Relaxed structures: Ba8Cu3Au3Zn2

The Cu and Au atoms of Ba8Cu3Au3Zn2 were arranged in different patterns on the sites that they share. All patterns used one cell of 16 atoms with 6 of these sites, and the atoms and the lattice relaxed.

Ba8Cu3Au3Zn2 (Fmm2), Fmm2 order with 100% unlike pairs, relaxed in r2SCAN:
{"group": "Fmm2", "cell": {"a": 9.297, "b": 9.316, "c": 25.108}, "sites": [["Au", "4a", 0, 0, 0.6486], ["Au", "8b", 0.25, 0.25, 0.4588], ["Ba", "4a", 0, 0, 0.4976], ["Ba", "4a", 0, 0, 0.9963], ["Ba", "8b", 0.25, 0.25, 0.1077], ["Ba", "8c", 0, 0.2479, 0.362], ["Ba", "8d", 0.2446, 0, 0.7495], ["Cu", "4a", 0, 0, 0.1573], ["Cu", "8d", 0.2493, 0, 0.9029], ["Zn", "8c", 0, 0.2402, 0.2063]]}

Ba8Cu3Au3Zn2 (Fmm2), Fmm2 order with 100% unlike pairs, relaxed in PBEsol:
{"group": "Fmm2", "cell": {"a": 9.118, "b": 9.192, "c": 24.405}, "sites": [["Au", "4a", 0, 0, 0.6495], ["Au", "8b", 0.25, 0.25, 0.4588], ["Ba", "4a", 0, 0, 0.4981], ["Ba", "4a", 0, 0, 0.9972], ["Ba", "8b", 0.25, 0.25, 0.1073], ["Ba", "8c", 0, 0.2486, 0.361], ["Ba", "8d", 0.247, 0, 0.7502], ["Cu", "4a", 0, 0, 0.1565], ["Cu", "8d", 0.2494, 0, 0.9023], ["Zn", "8c", 0, 0.2424, 0.2068]]}

Ba8Cu3Au3Zn2 (P1), relaxed in PBEsol:
16
Lattice="-4.5368 4.6211 -0.0087 -4.5378 -4.6221 0.0079 4.5384 -0.0213 12.2085" pbc="T T T"
Zn -2.283 -2.455 1.063
Zn -2.252 2.308 1.054
Cu -6.794 -0.071 2.279
Au -2.281 -0.071 2.45
Ba -4.537 -2.395 3.489
Ba -4.536 2.258 3.474
Ba -2.302 -0.057 6.151
Ba -2.234 4.566 6.165
Au 0 -2.278 7.001
Cu 0.001 2.156 7.2
Cu 0.004 -0.008 8.418
Au -4.543 -0.2 8.632
Ba -2.235 -2.409 9.479
Ba -2.301 2.192 9.47
Ba 0.028 -0.084 12.205
Ba -0.025 4.512 12.185

Ba8Cu3Au3Zn2 (Fmm2), Fmm2 order with 25% unlike pairs, relaxed in r2SCAN:
{"group": "Fmm2", "cell": {"a": 9.292, "b": 9.305, "c": 25.162}, "sites": [["Au", "4a", 0, 0, 0.5484], ["Au", "8b", 0.25, 0.25, 0.3574], ["Ba", "4a", 0, 0, 0.4], ["Ba", "4a", 0, 0, 0.8995], ["Ba", "8b", 0.25, 0.25, 0.0104], ["Ba", "8c", 0, 0.249, 0.6446], ["Ba", "8d", 0.2496, 0, 0.2575], ["Cu", "4a", 0, 0, 0.0557], ["Cu", "8d", 0.2407, 0, 0.1012], ["Zn", "8c", 0, 0.2497, 0.7993]]}

Ba8Cu3Au3Zn2 (Fmm2), Fmm2 order with 25% unlike pairs, relaxed in PBEsol:
{"group": "Fmm2", "cell": {"a": 9.126, "b": 9.179, "c": 24.403}, "sites": [["Au", "4a", 0, 0, 0.9662], ["Au", "8b", 0.25, 0.25, 0.1575], ["Ba", "4a", 0, 0, 0.1142], ["Ba", "4a", 0, 0, 0.6144], ["Ba", "8b", 0.25, 0.25, 0.0049], ["Ba", "8c", 0, 0.2498, 0.2584], ["Ba", "8d", 0.25, 0, 0.3693], ["Cu", "4a", 0, 0, 0.46], ["Cu", "8c", 0, 0.2419, 0.4126], ["Zn", "8d", 0.2496, 0, 0.7163]]}
